Relaxed structures: P4/mbm Hf3Si2(100) on P42/nmc ZrO2(001)

1 cell of Hf3Si2(100) on 2 of ZrO2(001), with [001] along [100]; the film is strained by +2.9% and −1.3% in the plane and +0.0% along its normal. The learned potential PET-MAD placed the film on the substrate, for up to three pairs of terminations. DFT then relaxed up to 6 Å on each side of the interface, with the rest of the substrate held and the rest of the film rigid, and the same atoms of each slab alone.

The strained slab of P4/mbm Hf3Si2(100) alone (12 Hf and 8 Si atoms), relaxed in r2SCAN+rVV10:
20
Lattice="3.5958 0 0 0 7.1917 0 0 0 25.92" pbc="T T F"
Si 1.753 3.667 6.457
Hf 3.55 5.539 6.913
Hf 3.551 2.18 7.802
Si 1.753 7.172 8.136
Hf 1.753 4.477 9.106
Si 1.753 1.769 9.897
Hf 3.551 6.84 10.254
Hf 3.551 3.225 11.342
Si 1.752 5.364 11.681
Hf 1.754 0.889 12.546
Si 1.753 3.609 13.416
Hf 3.551 5.733 13.759
Hf 3.55 2.138 14.811
Si 1.753 0.014 15.155
Hf 1.75 4.487 16.034
Si 1.752 1.795 16.896
Hf 3.551 6.864 17.235
Hf 3.55 3.238 18.297
Si 1.751 5.355 18.657
Hf 1.748 0.839 19.4

The interface (12 Hf, 28 O, 8 Si and 14 Zr atoms), relaxed in r2SCAN+rVV10:
62
Lattice="3.5958 0 0 0 7.1917 0 0 0 44.8" pbc="T T F"
O 1.779 0.008 6.659
O 1.779 3.603 6.659
Zr 1.781 1.804 7.606
Zr 1.781 5.4 7.606
O 3.58 1.808 8.544
O 3.58 5.404 8.544
O 1.781 0.009 9.276
O 1.781 3.605 9.276
Zr 3.577 0.001 10.246
Zr 3.577 3.597 10.246
O 3.589 1.799 11.251
O 3.589 5.395 11.251
O 1.796 0 11.856
O 1.796 3.596 11.856
Zr 1.798 1.798 12.865
Zr 1.798 5.394 12.865
O 0 1.798 13.906
O 0 5.394 13.906
O 1.798 0 14.425
O 1.798 3.596 14.425
Zr 0 0 15.466
Zr 0 3.596 15.466
O 0 1.798 16.507
O 0 5.394 16.507
O 1.798 0 17.025
O 1.798 3.596 17.025
Zr 1.798 1.798 18.067
Zr 1.798 5.394 18.067
O 3.595 1.808 19.12
O 3.595 5.436 19.076
O 1.795 3.609 19.605
O 1.798 0.039 19.697
Zr 0.001 0.01 20.689
Zr 3.593 3.556 20.661
O 3.589 5.405 21.613
O 3.587 1.765 21.769
O 1.788 3.502 22.15
O 1.788 7.171 22.448
Zr 1.781 5.278 23.212
Zr 1.797 1.817 23.308
O 3.579 4.521 23.84
O 0 1.752 24.485
Hf 3.573 3.716 25.676
Si 1.774 5.883 25.992
Hf 1.762 1.324 26.675
Si 1.772 4.05 27.673
Hf 3.57 6.135 28.024
Hf 3.569 2.531 28.973
Si 1.772 0.437 29.364
Hf 1.772 4.919 30.26
Si 1.771 2.214 31.098
Hf 3.569 0.09 31.443
Hf 3.57 3.687 32.511
Si 1.771 5.81 32.858
Hf 1.769 1.324 33.696
Si 1.771 4.04 34.583
Hf 3.569 6.134 34.945
Hf 3.568 2.538 35.951
Si 1.771 0.428 36.3
Hf 1.767 4.928 37.258
Si 1.77 2.151 38.01
Hf 3.568 0.11 38.268

The strained slab of P4/mbm Hf3Si2(100) alone (12 Hf and 8 Si atoms), relaxed in r2SCAN+rVV10:
20
Lattice="3.5958 0 0 0 7.1917 0 0 0 25.6" pbc="T T F"
Hf 3.551 3.775 6.484
Si 1.753 5.804 6.725
Hf 1.753 1.413 7.536
Si 1.753 4.101 8.459
Hf 3.551 6.25 8.759
Hf 3.551 2.628 9.824
Si 1.753 0.523 10.183
Hf 1.754 5.021 11.063
Si 1.753 2.325 11.921
Hf 3.551 0.2 12.267
Hf 3.552 3.797 13.334
Si 1.753 5.92 13.681
Hf 1.751 1.435 14.52
Si 1.753 4.15 15.406
Hf 3.551 6.244 15.769
Hf 3.551 2.648 16.774
Si 1.753 0.538 17.124
Hf 1.749 5.038 18.081
Si 1.752 2.261 18.834
Hf 3.55 0.221 19.092

The interface (12 Hf, 28 O, 8 Si and 14 Zr atoms), relaxed in r2SCAN+rVV10:
62
Lattice="3.5958 0 0 0 7.1917 0 0 0 46.08" pbc="T T F"
O 1.779 0.008 6.914
O 1.779 3.603 6.914
Zr 1.781 1.804 7.862
Zr 1.781 5.4 7.862
O 3.58 1.808 8.799
O 3.58 5.404 8.799
O 1.781 0.009 9.531
O 1.781 3.605 9.531
Zr 3.577 0.001 10.501
Zr 3.577 3.597 10.501
O 3.589 1.799 11.507
O 3.589 5.395 11.507
O 1.796 0 12.111
O 1.796 3.596 12.111
Zr 1.798 1.798 13.121
Zr 1.798 5.394 13.121
O 0 1.798 14.162
O 0 5.394 14.162
O 1.798 0 14.68
O 1.798 3.596 14.68
Zr 0 0 15.721
Zr 0 3.596 15.721
O 0 1.798 16.762
O 0 5.394 16.762
O 1.798 0 17.281
O 1.798 3.596 17.281
Zr 1.798 1.798 18.322
Zr 1.798 5.394 18.322
O 3.594 1.829 19.342
O 3.594 5.402 19.346
O 1.78 0.02 19.861
O 1.795 3.623 19.985
Zr 3.576 0.023 20.893
Zr 0.013 3.626 20.983
O 3.518 1.821 21.925
O 3.518 5.424 21.942
O 1.714 0.022 22.437
O 1.677 3.619 22.779
Zr 1.693 1.72 23.54
Zr 1.698 5.523 23.554
O 3.493 1.504 24.466
O 3.498 5.615 24.536
Hf 3.488 0.019 25.927
Si 3.475 2.808 27.039
Hf 1.678 4.77 27.437
Hf 1.679 1.279 28.345
Si 3.477 6.348 28.66
Hf 3.476 3.658 29.635
Si 3.476 0.947 30.448
Hf 1.678 6.009 30.782
Hf 1.678 2.412 31.879
Si 3.475 4.534 32.226
Hf 3.477 0.059 33.091
Si 3.476 2.779 33.961
Hf 1.678 4.918 34.289
Hf 1.677 1.299 35.371
Si 3.476 6.366 35.737
Hf 3.471 3.664 36.523
Si 3.474 0.961 37.492
Hf 1.676 5.987 37.817
Hf 1.675 2.559 38.722
Si 3.473 4.456 39.117

The strained slab of P4/mbm Hf3Si2(100) alone (12 Hf and 8 Si atoms), relaxed in r2SCAN+rVV10:
20
Lattice="3.5958 0 0 0 7.1917 0 0 0 25.92" pbc="T T F"
Hf 3.456 0.081 6.505
Si 3.456 2.781 7.229
Hf 1.658 4.882 7.586
Hf 1.658 1.293 8.662
Si 3.456 6.353 9.001
Hf 3.456 3.669 9.88
Si 3.456 0.954 10.753
Hf 1.658 6.002 11.076
Hf 1.658 2.414 12.162
Si 3.455 4.537 12.509
Hf 3.457 0.062 13.375
Si 3.456 2.782 14.245
Hf 1.658 4.92 14.572
Hf 1.657 1.301 15.655
Si 3.456 6.369 16.021
Hf 3.452 3.667 16.807
Si 3.454 0.963 17.776
Hf 1.656 5.989 18.101
Hf 1.655 2.562 19.006
Si 3.453 4.459 19.401
